Relaxed structures from a DFT study of a neutral Ge atom on Si's site in clean Si(001)-2×1, strained by +1.5% in its plane

They can include metastable forms and reference structures, such as a clean host or a free molecule. Learned potentials proposed many of the starting structures, and made any amorphous part.

A slab (GeH32Si223), relaxed in r2SCAN+rVV10 with the first 64 atoms held:
256
Lattice="15.6054 0 0 0 15.6054 0 0 0 30" pbc="T T F"
H 1.144 1.951 6
H 2.758 1.951 6
H 5.045 1.951 6
H 6.659 1.951 6
H 8.946 1.951 6
H 10.56 1.951 6
H 12.848 1.951 6
H 14.462 1.951 6
H 1.144 5.852 6
H 2.758 5.852 6
H 5.045 5.852 6
H 6.659 5.852 6
H 8.946 5.852 6
H 10.56 5.852 6
H 12.848 5.852 6
H 14.462 5.852 6
H 1.144 9.753 6
H 2.758 9.753 6
H 5.045 9.753 6
H 6.659 9.753 6
H 8.946 9.753 6
H 10.56 9.753 6
H 12.848 9.753 6
H 14.462 9.753 6
H 1.144 13.655 6
H 2.758 13.655 6
H 5.045 13.655 6
H 6.659 13.655 6
H 8.946 13.655 6
H 10.56 13.655 6
H 12.848 13.655 6
H 14.462 13.655 6
Si 0 1.951 6.955
Si 3.901 1.951 6.955
Si 7.803 1.951 6.955
Si 11.704 1.951 6.955
Si 0 5.852 6.955
Si 3.901 5.852 6.955
Si 7.803 5.852 6.955
Si 11.704 5.852 6.955
Si 0 9.753 6.955
Si 3.901 9.753 6.955
Si 7.803 9.753 6.955
Si 11.704 9.753 6.955
Si 0 13.655 6.955
Si 3.901 13.655 6.955
Si 7.803 13.655 6.955
Si 11.704 13.655 6.955
Si 0 0 8.3
Si 3.901 0 8.3
Si 7.803 0 8.3
Si 11.704 0 8.3
Si 0 3.901 8.3
Si 3.901 3.901 8.3
Si 7.803 3.901 8.3
Si 11.704 3.901 8.3
Si 0 7.803 8.3
Si 3.901 7.803 8.3
Si 7.803 7.803 8.3
Si 11.704 7.803 8.3
Si 0 11.704 8.3
Si 3.901 11.704 8.3
Si 7.803 11.704 8.3
Si 11.704 11.704 8.3
Si 1.95 0 9.639
Si 5.852 0 9.647
Si 9.753 0 9.639
Si 13.655 0 9.647
Si 1.951 3.901 9.639
Si 5.851 3.899 9.645
Si 9.755 3.899 9.637
Si 13.655 3.901 9.647
Si 1.95 7.803 9.639
Si 5.852 7.803 9.647
Si 9.753 7.803 9.639
Si 13.655 7.803 9.647
Si 1.951 11.704 9.639
Si 5.851 11.707 9.645
Si 9.755 11.707 9.637
Si 13.655 11.704 9.647
Si 5.852 1.95 10.994
Si 9.754 1.95 10.98
Si 1.951 1.951 10.979
Si 13.655 1.951 10.994
Si 5.849 5.848 10.989
Si 9.757 5.848 10.975
Si 1.951 5.852 10.98
Si 13.655 5.852 10.994
Si 1.951 9.753 10.98
Si 5.849 9.757 10.989
Si 9.757 9.757 10.975
Si 13.655 9.753 10.994
Si 1.951 13.655 10.979
Si 5.852 13.655 10.994
Si 9.754 13.655 10.98
Si 13.655 13.655 10.994
Si 7.811 1.947 12.331
Si 0.009 1.951 12.331
Si 3.892 1.95 12.331
Si 11.696 1.95 12.331
Si 7.811 5.824 12.312
Si 0.009 5.851 12.331
Si 3.893 5.852 12.331
Si 11.695 5.852 12.331
Si 0.009 9.753 12.331
Si 3.892 9.754 12.331
Si 7.811 9.78 12.312
Si 11.695 9.754 12.332
Si 0.009 13.654 12.331
Si 3.892 13.656 12.331
Si 7.811 13.658 12.331
Si 11.696 13.656 12.331
Si 0.017 0 13.674
Si 3.893 0 13.676
Si 7.819 0 13.675
Si 11.696 0 13.676
Si 0.009 3.901 13.676
Si 3.884 3.901 13.674
Si 7.811 3.894 13.676
Si 11.688 3.901 13.674
Si 0.017 7.802 13.675
Si 3.885 7.803 13.677
Ge 7.82 7.802 13.676
Si 11.703 7.803 13.677
Si 0.009 11.704 13.676
Si 3.884 11.705 13.674
Si 7.811 11.711 13.676
Si 11.688 11.705 13.674
Si 1.955 0 15.047
Si 5.858 0 14.992
Si 9.758 0 15.047
Si 13.661 0 14.991
Si 1.946 3.901 15.047
Si 5.845 3.901 14.991
Si 9.75 3.902 15.046
Si 13.649 3.901 14.992
Si 1.951 7.803 15.048
Si 5.83 7.803 15.012
Si 13.665 7.803 14.993
Si 1.946 11.704 15.047
Si 5.845 11.704 14.991
Si 9.75 11.704 15.046
Si 13.649 11.704 14.992
Si 9.786 7.803 15.068
Si 5.852 1.951 16.324
Si 13.655 1.95 16.324
Si 5.847 5.848 16.33
Si 13.655 5.851 16.325
Si 5.847 9.757 16.33
Si 13.655 9.754 16.324
Si 5.852 13.654 16.324
Si 13.655 13.655 16.324
Si 1.95 1.95 16.403
Si 9.754 1.951 16.403
Si 9.758 5.848 16.409
Si 1.95 5.851 16.404
Si 1.95 9.754 16.404
Si 9.759 9.757 16.41
Si 1.95 13.655 16.403
Si 9.754 13.654 16.403
Si 3.942 1.949 17.708
Si 11.746 1.949 17.708
Si 7.761 1.952 17.707
Si 15.564 1.952 17.708
Si 3.939 5.85 17.712
Si 11.749 5.85 17.713
Si 7.761 5.852 17.708
Si 15.564 5.851 17.708
Si 3.94 9.755 17.712
Si 7.761 9.754 17.707
Si 11.749 9.755 17.712
Si 15.564 9.756 17.708
Si 3.942 13.655 17.708
Si 7.761 13.654 17.707
Si 11.746 13.655 17.708
Si 15.564 13.654 17.708
Si 7.717 0 19.047
Si 15.52 0 19.048
Si 7.717 7.803 19.048
Si 15.519 7.803 19.048
Si 3.934 0 19.055
Si 11.737 0 19.055
Si 3.985 3.899 19.051
Si 7.77 3.901 19.054
Si 11.792 3.899 19.051
Si 15.572 3.901 19.055
Si 3.933 7.802 19.055
Si 11.738 7.802 19.056
Si 3.985 11.706 19.051
Si 7.77 11.704 19.054
Si 11.792 11.706 19.051
Si 15.573 11.705 19.055
Si 1.914 0 20.267
Si 9.717 0 20.266
Si 1.985 3.9 20.27
Si 9.79 3.901 20.267
Si 1.913 7.803 20.268
Si 9.717 7.803 20.267
Si 1.986 11.706 20.27
Si 9.79 11.704 20.267
Si 5.823 0 20.517
Si 13.626 0 20.518
Si 5.881 3.901 20.518
Si 13.686 3.9 20.521
Si 5.822 7.802 20.517
Si 13.626 7.802 20.519
Si 5.881 11.705 20.518
Si 13.686 11.706 20.521
Si 1.949 1.949 21.584
Si 9.753 1.95 21.581
Si 1.95 5.852 21.582
Si 9.753 5.852 21.581
Si 1.95 9.754 21.582
Si 9.753 9.753 21.581
Si 1.949 13.656 21.583
Si 9.753 13.655 21.581
Si 13.656 1.949 21.913
Si 5.852 1.95 21.91
Si 5.852 5.852 21.909
Si 13.655 5.852 21.911
Si 5.852 9.753 21.91
Si 13.655 9.753 21.911
Si 5.852 13.655 21.91
Si 13.656 13.656 21.912
Si 0.123 1.845 23.125
Si 7.925 1.847 23.121
Si 3.779 2.054 23.122
Si 11.581 2.054 23.122
Si 3.778 5.75 23.121
Si 11.581 5.75 23.121
Si 0.123 5.954 23.123
Si 7.925 5.954 23.121
Si 0.123 9.65 23.123
Si 7.925 9.65 23.121
Si 3.779 9.857 23.121
Si 11.581 9.857 23.122
Si 3.779 13.553 23.122
Si 11.581 13.553 23.121
Si 0.123 13.759 23.125
Si 7.926 13.757 23.121
Si 2.9 0.001 23.85
Si 10.702 0.001 23.848
Si 1.001 3.9 23.849
Si 8.804 3.901 23.848
Si 2.9 7.804 23.848
Si 10.701 7.804 23.847
Si 1.002 11.704 23.849
Si 8.804 11.703 23.847
Si 0.676 -0.001 24.542
Si 8.477 -0.001 24.537
Si 3.226 3.902 24.536
Si 11.028 3.902 24.536
Si 0.676 7.802 24.538
Si 8.477 7.802 24.536
Si 3.226 11.705 24.536
Si 11.028 11.705 24.536
